Relaxed structures from a DFT study of antisite disorder in VSi2 (P6222); long-range order parameter 0.76, where 1 is ordered and 0 random

They can include metastable forms, forms that only their symmetry keeps from distorting, and reference structures, such as a clean host or a free molecule. Many lattices were held, and may come from another functional. Learned potentials proposed many of the starting structures, and made any amorphous part.

A periodic cell (126 Si and 63 V atoms), relaxed in PBEsol with the lattice free:
189
Lattice="-11.3768 3.9235 0.0302 2.305 3.9118 -12.8441 -6.8082 -11.7668 -6.4125" pbc="T T T"
Si -12.71 -4.747 -18.206
V -5.683 -5.852 -18.088
Si -7.758 -4.456 -18.141
Si -14.772 -3.127 -18.081
Si -9.988 -5.706 -17.949
V -9.083 -3.988 -16.066
Si -11.331 -2.648 -16.06
Si -2.238 -2.586 -16.066
Si -4.465 -1.209 -16.102
V -6.814 -7.85 -15.973
Si -4.497 -6.495 -15.967
Si -11.402 -5.234 -15.97
Si -6.799 -5.164 -15.972
V -13.605 -3.855 -16.017
Si -6.767 -2.497 -15.976
V -13.573 -1.325 -16.005
Si -8.962 -1.324 -15.954
V -11.291 -0.056 -15.98
Si -9.074 -6.599 -15.855
V -4.518 -3.825 -15.949
Si -5.434 0.546 -14.001
Si -7.726 1.576 -14.039
Si -5.614 -7.222 -13.87
V -12.498 -5.867 -13.906
V -3.378 -5.871 -13.865
Si -5.661 -4.653 -13.869
Si -3.083 -3.409 -13.935
Si -12.451 -3.28 -13.916
Si -8.008 -3.327 -13.868
Si -5.234 -2.15 -13.856
V -10.163 -2.001 -13.927
Si -12.343 -0.693 -13.878
Si -3.233 -0.606 -13.9
Si -10.137 0.562 -13.858
Si -0.988 0.664 -13.866
V -12.411 1.996 -13.892
V -3.369 1.968 -13.903
Si -5.627 3.299 -13.925
Si -7.916 -8.496 -13.82
Si -10.247 -7.173 -13.785
V -7.912 -5.877 -13.845
Si -14.694 -4.565 -13.848
Si -10.261 -4.567 -13.84
V -7.431 -0.942 -13.818
V 1.219 2.054 -13.758
Si -10.123 3.278 -13.846
V -8.004 3.187 -12.165
V -5.717 1.858 -11.85
Si -5.659 -8.467 -11.77
V -5.659 -5.885 -11.763
Si -3.414 -4.545 -11.791
V -12.497 -1.996 -11.814
V -3.436 -2 -11.788
V -10.215 -0.729 -11.762
Si -12.499 0.616 -11.756
Si -3.45 0.614 -11.77
Si -3.465 3.261 -11.793
Si -5.73 4.459 -11.845
Si -8.135 -7.297 -11.732
Si -12.434 -7.096 -11.698
V -14.726 -5.877 -11.743
V -10.219 -5.86 -11.685
V -12.504 -4.575 -11.714
Si -7.933 -4.582 -11.728
Si -14.749 -3.303 -11.749
Si -10.248 -3.267 -11.717
Si -5.779 -0.712 -11.734
Si -1.203 -0.686 -11.733
Si -8.045 0.623 -11.739
V -10.316 1.931 -11.709
V -1.154 1.983 -11.747
Si 1.07 3.349 -11.682
Si -10.445 4.404 -11.679
Si -1.109 4.583 -11.722
Si -8.411 5.641 -11.725
Si -5.697 -3.315 -11.644
V -7.972 -1.994 -11.647
V -6.872 5.341 -9.941
Si -13.653 -1.358 -9.805
Si -6.898 2.765 -9.798
Si -9.096 -9.064 -9.706
V -6.806 -7.803 -9.652
Si -4.579 -6.558 -9.721
Si -4.667 1.278 -9.744
Si -2.291 2.664 -9.688
Si -13.535 -6.456 -9.595
Si -9.058 -6.53 -9.577
Si -6.795 -5.204 -9.625
Si -15.863 -5.13 -9.635
Si -11.314 -5.112 -9.576
V -4.495 -3.958 -9.585
V -9.024 -3.928 -9.583
Si -2.236 -2.668 -9.57
V -11.408 -2.519 -9.635
Si -9.151 -1.336 -9.589
Si -4.538 -1.284 -9.613
V -11.393 -0.027 -9.625
V -6.84 -0.005 -9.616
V -2.301 0.039 -9.565
Si -9.082 1.298 -9.617
Si -0.012 1.305 -9.579
Si -11.385 2.639 -9.571
V -9.134 3.949 -9.604
V -4.53 3.912 -9.636
Si -6.755 -10.338 -9.545
V -11.288 -7.763 -9.536
V -13.613 -3.866 -9.532
Si -6.806 -2.627 -9.545
Si -9.078 6.593 -9.504
Si -3.554 1.939 -7.683
Si -3.599 -6.053 -7.606
V -12.915 -0.792 -7.641
Si -10.3 0.555 -7.568
Si -5.742 0.59 -7.574
Si -5.748 3.38 -7.564
Si -7.88 4.622 -7.585
Si -8.004 -8.475 -7.482
Si -5.768 -7.332 -7.498
V -7.888 -5.854 -7.458
Si -10.193 -4.543 -7.486
Si -5.727 -4.483 -7.471
Si -7.932 -3.247 -7.456
V -5.686 -1.917 -7.458
Si -3.396 -0.698 -7.481
Si -8.001 -0.622 -7.51
V -7.906 1.967 -7.451
Si -10.159 3.27 -7.455
V -10.18 -9.766 -7.443
Si -12.358 -8.561 -7.434
Si -14.434 -7.336 -7.416
Si -10.124 -7.171 -7.441
Si -16.521 -6.081 -7.447
V -12.385 -5.9 -7.445
Si -14.57 -4.602 -7.417
Si -12.339 -3.271 -7.407
Si -3.437 -3.161 -7.364
V -10.21 -1.966 -7.448
Si -1.007 0.576 -7.433
V -12.434 1.961 -7.405
V -10.225 5.866 -7.419
V -3.559 -4.795 -5.506
Si -12.878 0.459 -5.523
Si -10.627 1.782 -5.462
V -3.798 2.969 -5.462
V -14.737 -5.946 -5.398
V -5.708 -5.906 -5.386
Si -7.916 -4.518 -5.361
Si -10.245 -3.3 -5.351
V -7.96 -1.91 -5.352
Si -10.307 -0.744 -5.414
Si -8.184 0.605 -5.368
Si -6.006 1.87 -5.44
Si -5.757 -8.506 -5.269
Si -7.95 -7.156 -5.305
Si -12.462 -7.094 -5.308
V -10.19 -5.851 -5.328
Si -12.42 -4.561 -5.284
Si -5.613 -3.267 -5.315
V -3.407 -1.855 -5.251
Si -5.679 -0.694 -5.317
Si -1.165 -0.597 -5.288
Si -3.245 0.66 -5.284
V -1.037 1.92 -5.303
Si -7.959 3.393 -5.318
Si -14.751 -3.377 -5.231
V -12.478 -2.012 -5.233
Si -10.204 4.606 -5.233
V -9.048 -3.834 -3.27
Si -13.78 -1.321 -3.264
Si -9.041 -1.253 -3.267
Si -11.548 -0.228 -3.35
V -6.846 0.108 -3.273
Si -9.022 1.602 -3.286
V -4.483 -3.846 -3.159
Si -11.399 -2.799 -3.2
Si -6.763 -2.555 -3.245
Si -2.221 -2.575 -3.154
Si -4.46 1.464 -3.244
Si -6.73 2.728 -3.174
Si -4.508 -1.168 -3.147
V -2.179 0.015 -3.092
Si -11.271 2.765 -3.087
V -9.015 4.075 -3.055
Si -10.261 0.787 -1.253
V -7.88 1.96 -1.156
Si -5.653 0.694 -1.124
Si -3.391 -0.58 -1.004
Si -1.061 0.701 -0.962
Si -10.122 3.207 -0.909

A periodic cell (126 Si and 63 V atoms), relaxed in PBEsol with the lattice free:
189
Lattice="-2.2895 4.037 12.8802 11.3653 -3.8873 6.379 6.8183 11.8001 0.0879" pbc="T T T"
Si 1.108 0.724 1.101
V 3.424 1.997 1.114
Si 3.473 4.659 1.19
Si 5.677 8.598 1.155
V 7.91 9.921 1.184
V 5.707 5.863 1.252
Si 4.566 -1.294 3.223
V 6.802 -0.014 3.217
V 2.225 0.063 3.24
Si 4.534 1.334 3.247
Si -0.062 1.413 3.225
Si 7.062 2.447 3.187
Si 2.289 2.712 3.197
Si 2.279 5.279 3.225
Si 9.122 6.597 3.213
Si 9.108 9.239 3.232
V 4.516 3.957 3.309
Si 4.662 6.506 3.339
V 4.491 9.155 3.313
V 6.763 7.932 3.377
V 11.35 7.906 3.368
Si 6.736 10.546 3.351
V 7.085 5.027 3.552
Si 10.216 -0.483 5.247
Si 5.662 -0.58 5.345
Si 3.433 0.704 5.341
Si 7.955 0.787 5.301
V 1.191 2.011 5.348
V 5.665 2.087 5.327
Si 8.008 3.388 5.272
Si 1.123 4.682 5.296
V 3.318 5.958 5.349
V 7.979 -1.873 5.394
V 10.23 2.135 5.42
Si 3.334 3.363 5.361
Si 12.36 3.508 5.419
Si 5.526 4.701 5.399
Si 10.256 4.711 5.378
V 12.524 6.011 5.417
Si 7.469 6.391 5.424
Si 5.328 7.522 5.42
Si 7.964 8.771 5.396
V 10.198 9.912 5.441
Si 10.231 7.335 5.462
V 14.823 7.448 5.487
Si 12.514 8.628 5.453
Si 3.184 8.701 5.457
Si 7.873 11.287 5.457
Si 5.608 12.588 5.481
V 5.562 10.002 5.62
V 10.259 -1.809 7.411
Si 12.563 -0.515 7.431
Si 5.677 0.739 7.445
V 7.969 2.108 7.412
Si 1.119 3.39 7.406
Si 5.701 3.4 7.423
Si 3.407 7.192 7.436
Si 8.002 -0.508 7.515
Si 10.217 0.747 7.454
V 3.403 2.054 7.453
V 12.596 2.101 7.464
Si 10.29 3.414 7.498
Si 14.898 3.358 7.536
Si 3.339 4.665 7.468
Si 7.993 4.709 7.472
Si 12.523 4.688 7.532
V 1.103 6.02 7.464
V 10.229 5.997 7.535
V 5.685 6.052 7.485
Si 12.582 7.349 7.541
V 14.776 6.027 7.594
Si 17.009 7.32 7.557
Si 8.008 7.351 7.596
Si 5.765 8.573 7.607
Si 10.234 8.608 7.555
V 7.987 9.92 7.577
V 12.495 9.955 7.577
Si 10.281 11.247 7.564
Si 5.925 11.371 7.638
Si 8.034 12.555 7.603
Si 14.792 8.703 7.651
Si 3.805 10.194 7.736
V 5.76 13.847 7.701
V 11.42 0.135 9.507
Si 6.817 2.725 9.5
V 4.499 4.006 9.53
V 6.805 0.131 9.648
Si 9.129 1.286 9.556
Si 4.567 1.418 9.594
Si 2.367 2.629 9.616
Si 11.394 2.743 9.576
Si -0.04 3.504 9.602
V 9.071 3.972 9.566
Si 2.171 5.174 9.607
Si 6.821 5.272 9.588
Si 11.38 5.34 9.602
Si 9.092 6.619 9.649
V 9.038 -1.381 9.706
V 13.618 4.053 9.668
Si 4.55 6.482 9.683
Si 13.629 6.656 9.708
V 6.774 7.914 9.705
V 15.872 7.899 9.734
V 11.373 7.96 9.664
Si 9.135 9.221 9.683
Si 13.608 9.234 9.732
Si 6.847 10.48 9.735
Si 11.38 10.612 9.707
V 4.631 11.849 9.725
V 9.15 11.875 9.701
Si 6.846 12.905 9.797
Si 4.652 9.336 9.902
Si 2.437 7.655 10.043
V 10.463 -0.646 11.583
Si 10.218 4.602 11.594
Si 8.271 0.506 11.68
Si 6.095 1.751 11.749
V 10.235 2.064 11.677
Si 8.018 3.342 11.697
Si 3.318 3.387 11.739
Si 5.648 4.616 11.651
V 7.931 5.924 11.741
Si 10.173 7.375 11.702
Si 8.033 11.187 11.742
Si 12.423 3.41 11.756
Si 1.024 4.723 11.812
V 12.352 6.013 11.82
Si 5.69 7.358 11.829
Si 7.979 8.513 11.79
V 7.881 13.917 11.789
Si -1.191 3.443 11.868
Si 14.663 7.322 11.858
Si 12.48 8.565 11.871
Si 3.38 8.926 11.941
V 10.244 9.908 11.857
V 14.685 9.864 11.92
Si 12.467 11.11 11.87
V 2.888 11.322 11.854
Si 10.128 12.526 11.907
Si 0.968 7.396 11.965
V 5.812 9.898 12
Si 5.616 12.54 11.959
Si 3.304 6.066 12.241
Si 10.304 5.878 13.611
Si 10.251 0.735 13.739
Si 10.296 3.314 13.751
Si 7.6 4.484 13.758
V 5.524 5.878 13.779
Si 8.011 -0.535 13.884
Si 5.618 0.693 13.943
V 7.956 1.989 13.859
V 3.295 2.067 13.886
Si 5.491 3.268 13.917
V 7.613 12.068 13.935
Si 1.056 3.229 13.975
Si 12.805 4.726 14.005
Si 7.927 6.895 14.006
Si 5.551 8.51 14.042
Si 10.303 8.616 14.045
Si 7.858 9.608 13.998
V 12.525 9.904 14.042
Si 3.252 4.548 14.065
Si 12.593 7.329 14.059
Si 14.817 8.746 14.053
Si 5.393 11.235 14.091
Si 10.179 11.319 14.113
Si 3.428 7.395 14.217
Si 8.998 3.708 15.705
Si 9.149 1.265 16.024
Si 6.674 2.673 16.007
Si 11.395 2.795 16.036
Si 11.264 5.375 15.96
V 13.655 6.123 16.006
V 6.971 8.009 16.008
V 7.14 5.191 16.098
Si 15.793 10.513 16.111
V 13.688 11.94 16.083
Si 9.173 6.664 16.2
V 11.386 8.003 16.21
Si 13.702 8.986 16.166
Si 9.171 9.345 16.174
Si 11.469 10.658 16.198
V 11.328 13.236 16.178
Si 12.136 6.204 18.133
Si 7.967 0.868 18.173
V 10.181 2.219 18.183
Si 10.066 4.793 18.189
Si 12.427 9.035 18.251
V 14.775 10.062 18.276

A periodic cell (126 Si and 63 V atoms), relaxed in PBEsol with the lattice free:
189
Lattice="-4.5223 0.034 12.7587 11.3766 -3.9403 6.3942 6.806 11.8273 0.0398" pbc="T T T"
V 5.623 5.982 1.049
Si 5.664 8.59 0.993
Si 1.078 0.684 1.077
V 3.378 2.001 1.066
Si 3.382 4.575 1.062
Si 8.994 4.4 3.147
Si 9.155 6.901 3.111
V 6.805 7.983 3.12
Si 4.46 -0.975 3.196
V 2.237 0.128 3.207
Si 0.005 1.378 3.202
Si 4.509 1.436 3.193
Si 2.265 2.724 3.194
Si 6.741 2.654 3.225
V 4.571 3.976 3.166
Si 2.301 5.269 3.195
Si 6.669 5.429 3.215
Si 4.521 6.731 3.206
Si 4.546 9.318 3.215
Si 8.973 9.422 3.162
Si 6.783 10.656 3.213
Si 11.197 8.443 3.267
Si 7.858 0.62 5.187
V 10.237 4.21 5.236
V 7.963 -2.015 5.257
Si 1.181 -0.665 5.312
Si 5.646 -0.648 5.297
Si -0.912 0.577 5.317
Si 3.422 0.664 5.328
V 1.155 2.009 5.324
Si 3.402 3.33 5.318
Si 1.205 4.619 5.344
Si 5.733 4.574 5.322
V 8.061 5.83 5.25
V 3.454 5.93 5.295
V 5.887 7.118 5.28
Si 10.314 7.064 5.309
Si 3.566 8.485 5.32
Si 8.01 8.538 5.282
Si 12.537 8.478 5.336
V 5.721 9.875 5.341
V 10.227 9.864 5.306
V 5.652 1.977 5.375
Si 7.964 3.239 5.382
Si 12.711 3.327 5.368
V 12.628 5.899 5.402
Si 14.9 7.185 5.385
V 10.026 -0.475 5.496
Si 10.667 1.84 5.489
V 5.687 -1.986 7.399
Si 8.032 -0.766 7.353
Si 3.37 -0.717 7.448
Si 5.412 0.552 7.414
Si 1.114 0.66 7.433
Si 7.486 1.805 7.361
V -1.179 1.988 7.379
V 3.369 1.982 7.442
Si 5.559 3.359 7.445
Si 12.191 4.455 7.431
Si 3.369 4.604 7.444
V 1.169 5.923 7.45
Si 3.495 7.218 7.449
Si 7.927 7.223 7.383
Si 5.683 8.49 7.379
Si 10.165 8.491 7.438
Si 5.736 11.146 7.437
V 10.246 -1.936 7.521
Si 12.477 -0.618 7.476
V 12.535 1.98 7.485
Si 14.786 3.205 7.472
Si 1.176 3.308 7.472
Si 14.318 5.65 7.484
V 5.683 5.889 7.466
V 10.193 5.899 7.48
Si 12.407 7.286 7.485
Si 17.039 7.288 7.491
Si 14.735 8.543 7.549
V 3.437 9.836 7.48
V 7.967 9.841 7.46
Si 10.316 0.681 7.607
Si 10.062 3.236 7.59
Si 7.942 4.675 7.58
V 6.899 0.171 9.338
Si 9.102 -1.164 9.537
V 2.262 0.033 9.548
Si 0.029 1.366 9.523
V 13.646 4.053 9.538
V 6.828 7.918 9.51
Si 4.59 8.986 9.546
Si 6.826 -2.42 9.623
Si 4.616 -1.196 9.626
V 11.421 0.067 9.638
Si 4.549 1.377 9.578
Si 9.099 1.494 9.574
Si 11.424 2.734 9.624
Si 6.852 2.803 9.612
V 0.021 3.972 9.561
V 4.554 3.954 9.57
Si 2.309 5.232 9.559
Si 11.378 5.321 9.593
Si 4.589 6.579 9.639
Si 9.087 6.685 9.563
Si 13.682 6.751 9.639
V 2.32 7.873 9.564
V 11.382 7.918 9.602
Si 9.136 9.203 9.616
Si 6.965 10.436 9.612
Si 4.651 11.467 9.601
Si 2.339 2.709 9.674
V 9.092 4.081 9.728
Si 6.777 5.382 9.68
V 15.915 8.013 9.723
Si 7.989 0.72 11.625
V 5.658 9.92 11.64
V 3.424 -1.965 11.696
Si 1.163 -0.709 11.702
Si 10.319 -0.56 11.72
Si 3.653 0.502 11.701
Si -1.151 0.712 11.703
V 1.112 1.938 11.664
V 5.782 1.95 11.657
V 10.255 1.981 11.734
Si -1.057 3.322 11.7
Si 12.624 3.299 11.712
Si 10.476 4.499 11.706
Si 1.271 4.593 11.661
V 3.393 5.919 11.666
V 12.554 5.948 11.707
Si 1.193 7.276 11.673
Si 3.63 8.471 11.718
Si 3.376 11.272 11.734
Si 8.34 -2.162 11.763
V 6.173 -0.922 11.754
Si 7.937 3.221 11.766
Si 5.46 4.431 11.809
Si 8.295 5.746 11.752
V 6.018 6.915 11.782
Si 14.791 7.153 11.787
Si 10.316 7.329 11.774
V 7.992 8.39 11.781
Si 12.446 8.54 11.841
V 3.334 2.982 12.161
V 5.601 8.546 13.728
Si -1.219 -0.657 13.809
Si 5.737 0.541 13.836
Si 0.928 0.615 13.786
Si 10.216 0.641 13.847
Si 1.162 3.332 13.768
Si 12.535 4.566 13.817
Si 3.228 4.747 13.782
V 10.206 5.785 13.768
Si 3.411 7.246 13.768
V 3.357 9.948 13.808
Si 3.341 -1.028 13.927
Si 7.92 -0.644 13.857
V 7.984 1.971 13.855
Si 5.502 3.11 13.922
Si 10.281 3.268 13.854
Si 7.63 7.173 13.904
Si 12.341 7.202 13.904
V 7.764 9.878 13.943
Si 7.973 -3.323 13.974
V 5.674 -2.003 14.027
Si 7.82 4.515 13.958
V 5.554 5.708 13.977
Si 3.449 1.536 14.105
V 9.97 8.172 14.105
V 2.191 0.153 15.864
Si 11.432 5.2 15.9
Si 13.631 6.479 15.93
Si 9.171 6.582 15.932
Si 9.153 -1.191 15.984
Si 4.56 -0.659 16.001
V 6.906 0.156 16.026
Si 9.162 1.337 15.975
Si 6.948 2.709 15.978
Si 11.437 2.67 15.964
V 9.165 3.955 15.964
Si 9.028 9.417 15.977
Si 6.874 -2.343 16.091
Si 6.89 5.361 16.068
Si 11.317 8.593 16.099
V 4.627 1.947 16.303
Si 10.39 4.642 18.035
V 12.589 6.002 18.03
Si 5.79 -3.118 18.149
V 8.015 -1.879 18.136
Si 8.189 0.601 18.117
V 10.319 2.017 18.094
